Relaxed structures: Pm-3m NiAl(110) on P63/mmc MgMoN2(10-12)

3 cells of NiAl(110) on 1 of MgMoN2(10-12), with [001] along [1-210]; the film is strained by +1.7% and −3.9% in the plane and −0.2% along its normal. The learned potential PET-MAD placed the film on the substrate, for up to three pairs of terminations. DFT then relaxed up to 6 Å on each side of the interface, with the rest of the substrate held and the rest of the film rigid, and the same atoms of each slab alone.

The interface (18 Al, 20 Mg, 20 Mo, 40 N and 18 Ni atoms), relaxed in r2SCAN+rVV10:
116
Lattice="2.9063 0 0 0 11.6483 0 0 0 48" pbc="T T F"
N 1.452 8.853 6.842
N 0 0.19 7.82
Mo 1.456 10.308 7.832
Mg 2.906 7.703 7.906
Mg 1.454 1.771 7.992
N 0.001 3.385 8.185
Mo 1.46 4.795 8.605
N 0 9.605 9.157
N 1.455 6.783 9.311
Mo 0.002 11.52 10.051
N 1.455 1.378 10.182
Mg 0.003 2.894 10.348
Mg 1.454 8.72 10.367
N 1.455 4.501 10.537
Mo 0.002 6.049 10.709
N 1.453 10.711 11.333
N 0.001 7.923 11.69
Mo 1.453 0.941 12.249
N 0 2.469 12.438
Mg 1.453 4.035 12.618
Mg 0 9.859 12.618
N 0 5.6 12.799
Mo 1.453 7.128 12.997
N 0 0.138 13.555
N 1.453 9.018 13.951
Mo 0 2.029 14.51
N 1.453 3.557 14.708
Mg 0 5.122 14.888
Mg 1.453 10.946 14.888
N 1.453 6.688 15.068
Mo 0 8.216 15.266
N 1.453 1.226 15.825
N 0 10.106 16.221
Mo 1.453 3.116 16.779
N 0 4.644 16.978
Mg 0 0.386 17.158
Mg 1.453 6.21 17.158
N 0 7.775 17.338
Mo 1.453 9.303 17.536
N 0 2.314 18.095
N 1.453 11.194 18.491
Mo 0 4.204 19.049
N 1.453 5.732 19.247
Mg 1.453 1.473 19.428
Mg 0 7.298 19.428
N 1.453 8.863 19.608
Mo 0 10.391 19.806
N 1.453 3.401 20.364
N 0 0.633 20.761
Mo 1.453 5.292 21.319
N 0 6.82 21.517
Mg 0 2.561 21.697
Mg 1.453 8.385 21.697
N 0 9.951 21.878
Mo 1.453 11.479 22.076
N 0 4.489 22.634
N 1.453 1.721 23.03
Mo 0 6.38 23.589
N 1.453 7.908 23.787
Mg 1.453 3.649 23.967
Mg 0 9.473 23.967
N 1.453 11.039 24.152
Mo 0 0.911 24.346
N 1.453 5.585 24.894
N 0 2.796 25.288
Mo 1.453 7.47 25.861
N 0 9.006 26.069
Mg 0 4.739 26.211
Mg 1.453 10.574 26.282
N 0 0.475 26.44
Mo 1.453 2.003 26.603
N 0 6.675 27.18
N 1.453 3.928 27.514
Mo 0 8.533 28.095
N 1.453 10.033 28.415
Mg 1.453 5.859 28.474
Mg 0 11.645 28.627
N 1.453 1.601 28.707
Mo 0 3.132 28.782
N 0 5.024 29.849
Al 1.454 9.627 30.39
Al 1.454 1.606 30.758
Ni 0.001 7.7 30.882
Al 1.454 5.557 31.025
Ni 0.001 3.578 31.247
Ni 0.001 11.375 31.28
Al 1.454 7.565 32.902
Ni 0.001 1.719 32.996
Ni 0.001 5.611 33.021
Ni 0.001 9.475 32.974
Al 1.454 3.651 33.126
Al 1.454 11.42 33.112
Ni 0.001 7.548 34.967
Al 1.454 9.463 35.012
Al 1.454 1.716 35.05
Ni 0.001 3.656 35.087
Al 1.454 5.621 35.051
Ni 0.001 11.425 35.069
Ni 0.001 1.717 37.072
Al 1.454 3.659 37.067
Ni 0.001 5.6 37.072
Al 1.454 7.541 37.067
Ni 0.001 9.483 37.072
Al 1.454 11.424 37.067
Ni 0 3.659 39.036
Ni 0 7.542 39.036
Ni 0 11.424 39.036
Al 1.453 1.718 39.09
Al 1.453 5.6 39.09
Al 1.453 9.483 39.09
Ni 0.001 1.719 40.998
Ni 0.001 5.602 40.998
Ni 0.001 9.485 40.998
Al 1.454 3.662 41.174
Al 1.454 7.545 41.174
Al 1.454 11.428 41.174

The strained slab of Pm-3m NiAl(110) alone (18 Al and 18 Ni atoms), relaxed in r2SCAN+rVV10:
36
Lattice="2.9063 0 0 0 11.6483 0 0 0 24" pbc="T T F"
Al 1.456 1.722 6.862
Al 1.456 5.605 6.862
Al 1.456 9.488 6.862
Ni 0.002 3.663 7.075
Ni 0.002 7.546 7.075
Ni 0.002 11.429 7.075
Ni 0.003 1.721 8.998
Al 1.456 3.663 8.962
Ni 0.003 5.604 8.998
Al 1.456 7.545 8.962
Ni 0.003 9.487 8.998
Al 1.456 11.428 8.962
Al 1.456 1.721 10.984
Ni 0.003 3.662 10.978
Al 1.456 5.604 10.984
Ni 0.003 7.545 10.978
Al 1.456 9.486 10.984
Ni 0.003 11.428 10.978
Ni 0.003 1.721 13.005
Al 1.456 3.662 13
Ni 0.003 5.604 13.005
Al 1.456 7.545 13
Ni 0.003 9.486 13.005
Al 1.456 11.428 13
Al 1.455 1.721 15.023
Ni 0.002 3.662 14.969
Al 1.455 5.604 15.023
Ni 0.002 7.545 14.969
Al 1.455 9.487 15.023
Ni 0.002 11.428 14.969
Ni 0.003 1.723 16.931
Ni 0.003 5.606 16.931
Ni 0.003 9.489 16.931
Al 1.456 3.666 17.107
Al 1.456 7.549 17.107
Al 1.456 11.431 17.107
